Relaxed surfaces of PrPd2Si2 (I4/mmm)

Miller indices refer to the conventional cell with roughly a = 4.2 Å, c = 9.9 Å. A slab's termination, or an adsorbate's site, needn't be the most stable one. Unless it was free, the lattice is the bulk crystal's, which may come from another functional.

A (103) slab (12 Pd, 6 Pr and 12 Si atoms), relaxed in r2SCAN:
30
Lattice="4.2456 0 0 -2.1228 8.0745 0 0 0 29.9155" pbc="T T F"
Pd 2.124 1.408 8.059
Si 0.001 7.087 8.186
Pr 2.123 4.726 8.437
Si 0.001 2.355 8.692
Pd 2.124 7.881 9.039
Pd 0 6.235 10.431
Si 0 3.763 10.648
Pr 2.123 1.39 11.065
Si 2.123 7.034 11.387
Pd 2.123 4.55 11.673
Pd 0.001 2.909 13.008
Si 0 0.442 13.274
Pr 0 6.089 13.656
Si 2.123 3.691 14.014
Pd 2.123 1.217 14.32
Pd 2.123 7.642 15.595
Si 2.122 5.167 15.902
Pr 0 2.77 16.259
Si 2.123 0.342 16.642
Pd -0.001 5.949 16.908
Pd 2.123 4.308 18.243
Si 2.123 1.824 18.528
Pr 2.122 7.469 18.851
Si 0 5.096 19.268
Pd 0 2.623 19.485
Pd 2.122 0.978 20.876
Si -0.001 6.504 21.223
Pr 2.122 4.133 21.478
Si -0.001 1.772 21.729
Pd 2.122 7.45 21.857

A (112) slab (12 Pd, 6 Pr and 12 Si atoms), relaxed in r2SCAN:
30
Lattice="5.8012 0 0 0 6.0042 0 0 0 29.6446" pbc="T T F"
Si 3.212 0 7.894
Pr 4.269 3.002 8.388
Pd 1.364 1.429 8.531
Pd 1.364 4.575 8.531
Si 5.249 0 9.033
Si 1.649 3.002 10.32
Pr 2.672 0 11.017
Pd 5.578 1.509 10.981
Pd 5.578 4.495 10.981
Si 3.691 3.002 11.562
Si 0.108 0 12.934
Pd 4.043 1.506 13.527
Pr 1.148 3.002 13.535
Pd 4.043 4.498 13.527
Si 2.166 0 14.167
Si 4.362 3.002 15.477
Pr 5.381 0 16.109
Pd 2.486 1.496 16.117
Pd 2.486 4.508 16.117
Si 0.619 3.002 16.711
Si 2.838 0 18.083
Pr 3.857 3.002 18.627
Pd 0.951 1.493 18.663
Pd 0.951 4.511 18.663
Si 4.879 0 19.324
Si 1.28 3.002 20.612
Pd 5.165 1.573 21.113
Pd 5.165 4.431 21.113
Pr 2.259 0 21.257
Si 3.316 3.002 21.75

A (104) slab (20 Pd, 10 Pr and 20 Si atoms), relaxed in r2SCAN with the first 15 atoms held:
50
Lattice="4.2456 0 0 0 19.6715 0 0 0 26.3472" pbc="T T F"
Pd 0 8.096 12.102
Si 0 10.576 12.139
Pr 2.123 13.014 12.102
Si 0 15.451 12.065
Pd 0 17.932 12.102
Si 2.123 3.783 13.137
Pr 0 1.345 13.174
Pd 2.123 6.263 13.174
Pd 2.123 16.099 13.174
Si 2.123 18.579 13.21
Pd 0 4.431 14.245
Pr 2.123 9.349 14.245
Si 0 11.786 14.208
Pd 0 14.266 14.245
Si 0 6.911 14.282
Si 0 3.034 7.9
Pr 2.123 0.755 8.001
Pd 0 5.435 8.067
Si 2.123 6.297 8.819
Pd 2.123 3.728 8.86
Pr 0 8.671 8.894
Si 2.123 11.05 8.951
Pd 2.123 13.443 9.138
Pd 0 11.714 9.93
Si 0 14.289 9.935
Si 0 19.069 9.858
Pd 0 1.88 10.026
Pr 2.123 16.677 9.996
Pd 2.123 0.041 11.037
Pr 0 5.018 11.038
Si 2.123 7.427 10.954
Si 2.123 2.55 11.09
Pd 2.123 9.907 11.059
Si 2.123 0.115 15.296
Pd 2.123 12.454 15.284
Pr 0 17.303 15.265
Pd 2.123 2.593 15.361
Si 2.123 14.936 15.406
Si 0 3.266 16.336
Pd 0 0.807 16.387
Pr 2.123 5.67 16.378
Si 0 8.05 16.431
Pd 0 10.628 16.42
Pd 2.123 8.904 17.207
Si 2.123 11.297 17.384
Pr 0 13.671 17.446
Si 2.123 16.053 17.539
Pd 2.123 18.619 17.471
Pd 0 16.878 18.313
Si 0 19.201 18.344

A (102) slab (28 Pd, 14 Pr and 28 Si atoms), relaxed in r2SCAN:
70
Lattice="8.4912 0 0 0 13.0639 0 0 0 26.8527" pbc="T T F"
Pr 8.489 0.044 8.065
Pd 8.486 9.747 8.069
Pd 4.241 9.775 8.087
Si 2.1 10.78 8.566
Si 6.382 10.783 8.558
Si 8.484 7.412 8.677
Si 4.243 7.463 8.679
Pr 2.125 5.148 9.408
Pr 6.362 5.145 9.402
Pd 2.111 8.369 9.355
Pd 6.369 8.373 9.364
Pd 2.113 1.816 9.639
Pd 6.37 1.818 9.633
Si 8.486 2.888 10.014
Si 4.243 2.894 10.081
Si 2.14 12.525 10.19
Si 6.343 12.528 10.179
Pd 4.242 0.475 10.984
Pd 8.487 0.472 11.025
Pd 4.248 7.037 11.037
Pr 4.244 10.306 11.025
Pd 8.489 7.025 11.05
Pr 8.489 10.287 11.06
Si 8.49 4.635 11.727
Si 4.245 4.654 11.747
Si 2.124 7.981 11.834
Si 6.366 7.993 11.848
Pr 2.117 2.406 12.603
Pr 6.373 2.407 12.611
Pd 2.117 5.623 12.624
Pd 6.373 5.628 12.615
Pd 2.129 12.201 12.637
Pd 6.361 12.205 12.621
Si 2.13 9.82 13.368
Si 6.362 9.828 13.399
Si 4.252 0.109 13.454
Si 8.484 0.118 13.485
Pd 0.005 4.314 14.229
Pd 4.241 4.309 14.238
Pr 0.006 7.532 14.249
Pr 4.241 7.531 14.242
Pd 4.253 10.797 14.232
Pd 8.485 10.801 14.216
Si 4.248 1.945 15.005
Si 8.49 1.957 15.018
Si 2.124 5.303 15.125
Si 6.369 5.283 15.105
Pd 2.125 2.913 15.802
Pd 6.366 2.901 15.816
Pd 2.127 9.466 15.828
Pr 2.125 12.715 15.792
Pr 6.37 12.696 15.828
Pd 6.372 9.463 15.869
Si 4.271 10.473 16.674
Si 8.474 10.477 16.663
Si 2.128 7.049 16.838
Si 6.371 7.044 16.771
Pd 0.01 8.121 17.213
Pd 4.244 8.119 17.22
Pr 8.489 4.79 17.445
Pd 0.011 1.569 17.497
Pd 4.245 1.564 17.489
Pr 4.252 4.793 17.451
Si 2.13 2.525 18.176
Si 6.371 2.475 18.174
Si 0.023 12.222 18.286
Si 4.232 12.218 18.294
Pd 2.128 0.19 18.783
Pd 6.373 0.162 18.766
Pr 2.125 9.894 18.788

A (116) slab (16 Pd, 8 Pr and 16 Si atoms), relaxed in r2SCAN:
40
Lattice="6.0042 0 0 0 10.2837 0 0 0 26.5032" pbc="T T F"
Si 0 3.009 8.027
Pd 1.416 4.861 8.331
Pd 4.588 4.861 8.331
Pr 0 9.995 8.277
Si 0 6.859 8.499
Si 3.002 0.225 9.209
Pd 1.558 2.192 9.625
Pd 4.446 2.192 9.625
Pr 3.002 7.415 9.63
Si 3.002 4.199 10.015
Si 0 7.951 10.643
Pr 0 4.798 11.104
Pd 1.498 9.91 11.072
Pd 4.506 9.91 11.072
Si 0 1.571 11.451
Si 3.002 5.38 12.108
Pr 3.002 2.145 12.543
Pd 1.493 7.305 12.53
Pd 4.511 7.305 12.53
Si 3.002 9.233 12.962
Si 0 2.748 13.541
Pd 1.509 4.675 13.974
Pd 4.495 4.675 13.974
Pr 0 9.835 13.96
Si 0 6.601 14.395
Si 3.002 0.126 15.052
Pd 1.504 2.071 15.431
Pd 4.5 2.071 15.431
Pr 3.002 7.183 15.399
Si 3.002 4.03 15.86
Si 0 7.781 16.488
Pr 0 4.566 16.873
Pd 1.444 9.789 16.878
Pd 4.56 9.789 16.878
Si 0 1.472 17.294
Si 3.002 5.122 18.004
Pr 3.002 1.986 18.226
Pd 1.586 7.12 18.172
Pd 4.418 7.12 18.172
Si 3.002 8.972 18.476
